Relaxed point defects in B2SeS (R3m)

Each is one defect in a periodic cell, named by the atoms that it adds and removes. Nearby atoms may have rearranged, and its site needn't be the most stable one. Unless it was free, the lattice is the bulk crystal's, which may come from another functional.

One interstitial H atom (B24HS12Se12, charge +1), loosely relaxed in r2SCAN+rVV10:
49
Lattice="-4.7345 8.2004 0 -6.3127 1.8223 -6.9392 -7.8908 0.9112 6.9392" pbc="T T T"
B -11.046 10.019 -6.934
B -6.312 1.822 -5.25
B -7.885 4.562 -5.228
B -9.46 7.29 -5.228
Se -7.882 2.731 -4.304
Se -9.46 5.469 -4.285
Se -11.043 8.205 -4.305
H -6.317 1.817 -1.984
S -3.144 1.823 -0.795
S -11.056 4.549 -0.797
S -14.205 4.554 -0.805
S -7.9 4.554 -0.793
S -4.727 4.561 -0.796
S -15.773 7.292 -0.797
S -12.631 7.28 -0.795
S -9.473 7.28 -0.793
S -6.32 7.282 -0.8
S -17.362 10.019 -0.805
S -14.213 10.018 -0.796
S -6.312 1.822 -0.621
B -11.061 2.733 0.022
B -7.975 2.774 0.038
B -4.644 2.78 0.034
B -12.628 5.448 0.022
B -15.76 5.473 0.023
B -9.485 5.453 0.024
B -6.313 5.468 0.026
B -11.05 8.102 0.039
B -17.34 8.209 0.023
B -14.205 8.195 0.033
B -7.885 8.192 0.027
B -11.044 2.729 1.71
B -7.891 2.736 1.73
B -4.727 2.735 1.727
B -12.625 5.471 1.711
B -9.466 5.467 1.712
B -6.316 5.466 1.713
B -14.202 8.2 1.72
B -11.044 8.197 1.73
B -7.892 8.196 1.714
Se -12.626 3.641 2.632
Se -4.726 0.91 2.656
Se -9.467 3.645 2.652
Se -6.304 3.646 2.654
Se -14.197 6.376 2.653
Se -11.042 6.374 2.653
Se -7.886 6.376 2.653
Se -15.778 9.113 2.653
Se -12.62 9.111 2.655

One interstitial H atom (B24HS12Se12, charge -1), loosely relaxed in r2SCAN+rVV10:
49
Lattice="-4.7345 8.2004 0 -6.3127 1.8223 -6.9392 -7.8908 0.9112 6.9392" pbc="T T T"
B -7.886 4.551 -6.92
B -6.315 1.812 -5.259
B -9.458 7.258 -5.279
B -7.885 4.562 -5.233
Se -7.871 2.741 -4.288
Se -9.468 5.464 -4.288
Se -11.036 8.184 -4.343
S -11.202 4.461 -0.88
S -7.893 4.491 -0.881
S -4.595 4.469 -0.888
S -6.305 1.806 -0.813
S -3.15 1.835 -0.767
S -14.256 4.533 -0.808
S -15.726 7.272 -0.802
S -12.601 7.263 -0.813
S -9.431 7.344 -0.809
S -6.356 7.329 -0.822
S -17.394 9.951 -0.821
S -14.206 10.005 -0.811
B -11.109 2.741 -0.036
B -7.891 2.708 -0.012
B -4.698 2.773 -0.007
B -12.626 5.387 -0.023
B -3.164 5.392 -0.027
B -14.17 8.175 -0.007
B -11.037 8.191 0.003
B -4.745 8.169 -0.007
B -7.872 8.28 0.027
B -8.948 5.714 0.156
B -6.843 5.712 0.156
H -7.894 6.35 0.551
B -11.057 2.726 1.651
B -7.893 2.728 1.674
B -4.735 2.749 1.682
B -12.63 5.437 1.664
B -14.187 8.193 1.68
B -11.041 8.195 1.687
B -9.408 5.49 1.782
B -6.38 5.494 1.781
B -7.892 8.208 1.757
Se -4.747 0.932 2.647
Se -12.619 3.62 2.625
Se -9.473 3.63 2.615
Se -6.325 3.645 2.621
Se -14.184 6.376 2.633
Se -11.05 6.362 2.604
Se -15.774 9.103 2.606
Se -12.618 9.11 2.626
Se -7.892 6.423 2.903

One interstitial H atom (B24HS12Se12, atomic moments summing to 0.4 μB), relaxed in r2SCAN+rVV10:
49
Lattice="-4.7345 8.2004 0 -6.3127 1.8223 -6.9392 -7.8908 0.9112 6.9392" pbc="T T T"
B -7.888 4.558 -6.918
B -9.459 7.298 -6.918
B -11.052 10.018 -6.928
B -6.316 1.821 -5.243
B -7.887 4.564 -5.23
B -9.46 7.292 -5.229
Se -7.884 2.734 -4.298
Se -9.453 5.477 -4.278
Se -11.044 8.204 -4.303
H -6.302 1.781 -1.944
S -3.156 1.831 -0.792
S -14.201 4.551 -0.793
S -11.054 4.551 -0.788
S -7.91 4.562 -0.803
S -4.723 4.556 -0.796
S -15.778 7.294 -0.798
S -12.627 7.267 -0.796
S -9.477 7.261 -0.797
S -6.321 7.284 -0.802
S -17.355 10.025 -0.793
S -14.217 10.016 -0.797
S -6.319 1.816 -0.527
B -11.059 2.732 0.021
B -7.939 2.766 0.017
B -4.661 2.784 0.036
B -12.627 5.449 0.022
B -9.46 5.484 0.02
B -6.32 5.469 0.021
B -11.046 8.109 0.022
B -14.202 8.202 0.022
B -7.888 8.19 0.025
B -11.043 2.733 1.709
B -7.891 2.732 1.708
B -4.723 2.741 1.724
B -12.625 5.467 1.71
B -9.465 5.47 1.708
B -6.317 5.471 1.708
B -14.203 8.201 1.709
B -11.047 8.19 1.714
B -7.888 8.197 1.71
Se -4.732 0.911 2.637
Se -12.626 3.64 2.64
Se -6.309 3.645 2.637
Se -12.62 9.11 2.64
Se -9.469 3.65 2.65
Se -14.197 6.381 2.65
Se -11.044 6.366 2.656
Se -7.886 6.38 2.653
Se -15.774 9.114 2.655
